Relaxed structures: TaS2

Biaxial strain was applied to TaS2 in the (11-20) plane. Positive strain is tensile. The atoms and the rest of the lattice relaxed, so that the only stress is the imposed one.

TaS2 (P63/mmc), -0.75% biaxial strain in the (11-20) plane, relaxed in r2SCAN+D3(BJ):
{"group": "Cmcm", "cell": {"a": 3.35, "b": 5.744, "c": 23.587}, "sites": [["S", "8f", 0, 0.3308, 0.1846], ["S", "8f", 0, 0.3344, 0.5647], ["Ta", "4a", 0, 0, 0], ["Ta", "4c", 0, 0.0032, 0.75]]}

TaS2 (P63/mmc), -0.75% biaxial strain in the (11-20) plane, relaxed in rVV10:
{"group": "Cmcm", "cell": {"a": 3.394, "b": 5.818, "c": 23.712}, "sites": [["S", "8f", 0, 0.3309, 0.184], ["S", "8f", 0, 0.3344, 0.5654], ["Ta", "4a", 0, 0, 0], ["Ta", "4c", 0, 0.0031, 0.75]]}

TaS2 (P63/mmc), -1.5% biaxial strain in the (11-20) plane, relaxed in r2SCAN+D3(BJ):
{"group": "Cmcm", "cell": {"a": 3.36, "b": 5.701, "c": 23.409}, "sites": [["S", "8f", 0, 0.3271, 0.1841], ["S", "8f", 0, 0.3356, 0.5653], ["Ta", "4a", 0, 0, 0], ["Ta", "4c", 0, 0.0076, 0.75]]}

TaS2 (P63/mmc), -1.5% biaxial strain in the (11-20) plane, relaxed in rVV10:
{"group": "Cmcm", "cell": {"a": 3.404, "b": 5.774, "c": 23.533}, "sites": [["S", "8f", 0, 0.3279, 0.1834], ["S", "8f", 0, 0.3356, 0.5659], ["Ta", "4a", 0, 0, 0], ["Ta", "4c", 0, 0.0069, 0.75]]}

TaS2 (P63/mmc), -2.25% biaxial strain in the (11-20) plane, relaxed in r2SCAN+D3(BJ):
{"group": "Cmcm", "cell": {"a": 3.37, "b": 5.657, "c": 23.23}, "sites": [["S", "8f", 0, 0.323, 0.1836], ["S", "8f", 0, 0.3368, 0.5658], ["Ta", "4a", 0, 0, 0], ["Ta", "4c", 0, 0.0125, 0.75]]}

TaS2 (P63/mmc), -2.25% biaxial strain in the (11-20) plane, relaxed in rVV10:
{"group": "Cmcm", "cell": {"a": 3.417, "b": 5.73, "c": 23.353}, "sites": [["S", "8f", 0, 0.3244, 0.183], ["S", "8f", 0, 0.3369, 0.5665], ["Ta", "4a", 0, 0, 0], ["Ta", "4c", 0, 0.0112, 0.75]]}

TaS2 (P63/mmc), -2.25% biaxial strain in the (11-20) plane, relaxed in HSE06+D3(BJ):
{"group": "Cmcm", "cell": {"a": 3.317, "b": 5.573, "c": 22.284}, "sites": [["S", "8f", 0, 0.3243, 0.1807], ["S", "8f", 0, 0.3365, 0.5691], ["Ta", "4a", 0, 0, 0], ["Ta", "4c", 0, 0.0113, 0.75]]}

TaS2 (P63/mmc), -2.25% biaxial strain in the (11-20) plane, other dimensions held, relaxed in r2SCAN+D3(BJ):
{"group": "Cmcm", "cell": {"a": 3.341, "b": 5.657, "c": 23.23}, "sites": [["S", "8f", 0, 0.3256, 0.1834], ["S", "8f", 0, 0.3358, 0.5661], ["Ta", "4a", 0, 0, 0], ["Ta", "4c", 0, 0.0093, 0.75]]}

TaS2 (P63/mmc), -2.25% biaxial strain in the (11-20) plane, other dimensions held, relaxed in rVV10:
{"group": "Cmcm", "cell": {"a": 3.384, "b": 5.73, "c": 23.353}, "sites": [["S", "8f", 0, 0.3261, 0.1828], ["S", "8f", 0, 0.3358, 0.5667], ["Ta", "4a", 0, 0, 0], ["Ta", "4c", 0, 0.0089, 0.75]]}
